Relaxed structures: Pm-3m ScF3(110) on Fddd Ag2SO4(011)

2 cells of ScF3(110) on 1 of Ag2SO4(011), with [1-10] along [100]; the film is strained by +1.3% and +0.4% in the plane and −1.0% along its normal. The learned potential PET-MAD placed the film on the substrate, for up to three pairs of terminations. DFT then relaxed up to 6 Å on each side of the interface, with the rest of the substrate held and the rest of the film rigid, and the same atoms of each slab alone.

The interface (20 Ag, 42 F, 40 O, 10 S and 14 Sc atoms), relaxed in r2SCAN+rVV10:
126
Lattice="5.7743 0 0 0 8.098 0 0 0 53.76" pbc="T T F"
O 3.51 0.457 7.398
O 3.679 4.506 7.396
Ag 1.54 1.268 7.767
Ag 5.655 5.317 7.762
O 5.27 1.856 8.339
O 1.922 5.903 8.346
S 4.416 0.644 8.541
S 2.78 4.694 8.544
O 1.896 3.509 8.7
O 5.301 7.558 8.692
O 3.641 0.815 9.812
O 3.562 4.867 9.81
Ag 5.603 3.493 10.066
Ag 1.594 7.54 10.066
Ag 2.846 2.67 11.063
Ag 4.365 6.719 11.063
O 0.85 1.332 11.358
O 0.593 5.382 11.358
O 4.93 2.666 12.434
O 2.288 6.715 12.434
S 0 1.453 12.572
S 1.444 5.502 12.572
O 4.93 0.24 12.71
O 2.288 4.29 12.71
O 0.844 1.578 13.786
O 0.6 5.627 13.786
Ag 2.887 0.299 14.006
Ag 4.331 4.348 14.006
Ag 1.444 3.473 15.094
Ag 0 7.522 15.094
O 3.487 2.194 15.313
O 3.731 6.243 15.313
O 5.175 3.531 16.39
O 2.043 7.58 16.39
S 4.331 2.318 16.528
S 2.887 6.367 16.528
O 5.175 1.106 16.666
O 2.043 5.155 16.666
O 3.487 2.443 17.742
O 3.731 6.492 17.742
Ag 1.444 1.164 17.962
Ag 0 5.213 17.962
Ag 4.331 0.289 19.049
Ag 2.887 4.338 19.049
O 0.844 3.059 19.269
O 0.6 7.108 19.269
O 2.288 0.347 20.345
O 4.93 4.396 20.345
S 0 3.184 20.483
S 1.444 7.233 20.483
O 4.93 1.971 20.621
O 2.288 6.02 20.621
O 0.859 3.299 21.689
O 0.588 7.332 21.696
Ag 3.006 1.973 21.993
Ag 4.186 6.16 22.019
Ag 0.101 1.233 22.98
Ag 1.434 5.258 23.019
O 2.907 3.553 23.729
O 4.896 4.906 23.928
O 4.392 7.732 23.919
O 2.253 0.77 23.965
S 4.131 3.797 24.549
O 4.952 2.584 24.63
S 3.123 7.911 24.684
O 2.485 6.59 24.809
Ag 0.247 6.519 25.307
Ag 1.498 2.488 25.69
O 3.659 4.174 25.912
O 3.398 0.376 26.03
F 0.424 0.497 26.47
F 0.55 4.433 26.592
F 4.667 6.448 27.6
Sc 4.687 0.397 27.713
Sc 4.719 4.415 27.738
F 4.663 2.401 27.852
F 3.116 0.348 28.999
F 3.088 4.462 28.957
F 0.245 0.297 29.212
F 0.211 4.473 29.276
Sc 1.788 0.366 30.512
F 1.809 2.397 30.471
Sc 1.796 4.426 30.514
F 1.835 6.445 30.543
F 0.355 0.372 31.918
F 3.242 0.372 31.918
F 0.355 4.421 31.918
F 3.242 4.421 31.918
Sc 4.686 0.372 33.33
F 4.686 2.396 33.33
Sc 4.686 4.421 33.33
F 4.686 6.446 33.33
F 0.355 0.372 34.741
F 3.242 0.372 34.741
F 0.355 4.421 34.741
F 3.242 4.421 34.741
Sc 1.799 0.372 36.153
F 1.799 2.396 36.153
Sc 1.799 4.421 36.153
F 1.799 6.446 36.153
F 0.355 0.372 37.565
F 3.242 0.372 37.565
F 0.355 4.421 37.565
F 3.242 4.421 37.565
Sc 4.686 0.372 38.977
F 4.686 2.396 38.977
Sc 4.686 4.421 38.977
F 4.686 6.446 38.977
F 0.355 0.372 40.388
F 3.242 0.372 40.388
F 0.355 4.421 40.388
F 3.242 4.421 40.388
F 1.793 2.395 41.744
F 1.793 6.444 41.744
Sc 1.799 0.369 41.784
Sc 1.799 4.418 41.784
F 0.477 0.377 43.283
F 3.122 0.376 43.28
F 0.477 4.426 43.283
F 3.122 4.425 43.28
F 4.672 2.401 44.353
F 4.672 6.45 44.353
Sc 4.687 0.377 44.511
Sc 4.687 4.426 44.511
F 4.691 0.386 46.336
F 4.691 4.435 46.336

The strained slab of Pm-3m ScF3(110) alone (42 F and 14 Sc atoms), relaxed in r2SCAN+rVV10:
56
Lattice="5.7743 0 0 0 8.098 0 0 0 33.6" pbc="T T F"
F 4.701 0.382 6.61
F 4.684 4.43 6.61
Sc 4.695 0.38 8.426
Sc 4.694 4.429 8.426
F 4.692 2.405 8.621
F 4.693 6.454 8.621
F 0.487 0.379 9.666
F 3.131 0.378 9.672
F 0.488 4.428 9.665
F 3.132 4.428 9.673
Sc 1.807 0.376 11.167
F 1.805 2.401 11.211
Sc 1.806 4.425 11.167
F 1.804 6.45 11.21
F 0.363 0.375 12.565
F 3.25 0.375 12.565
F 0.363 4.424 12.565
F 3.25 4.424 12.565
Sc 4.693 0.375 13.977
F 4.693 2.4 13.977
Sc 4.693 4.424 13.977
F 4.693 6.449 13.977
F 0.363 0.375 15.389
F 3.25 0.375 15.389
F 0.363 4.424 15.389
F 3.25 4.424 15.389
Sc 1.806 0.375 16.8
F 1.806 2.4 16.8
Sc 1.806 4.424 16.8
F 1.806 6.449 16.8
F 0.363 0.375 18.212
F 3.25 0.375 18.212
F 0.363 4.424 18.212
F 3.25 4.424 18.212
Sc 4.693 0.375 19.624
F 4.693 2.4 19.624
Sc 4.693 4.424 19.624
F 4.693 6.449 19.624
F 0.363 0.375 21.036
F 3.25 0.375 21.036
F 0.363 4.424 21.036
F 3.25 4.424 21.036
Sc 1.807 0.373 22.432
F 1.801 2.398 22.391
Sc 1.807 4.422 22.432
F 1.801 6.447 22.391
F 0.484 0.38 23.93
F 3.13 0.38 23.927
F 0.484 4.429 23.93
F 3.13 4.429 23.927
F 4.68 2.405 25
F 4.68 6.454 25
Sc 4.694 0.38 25.158
Sc 4.694 4.429 25.158
F 4.698 0.389 26.983
F 4.698 4.438 26.983
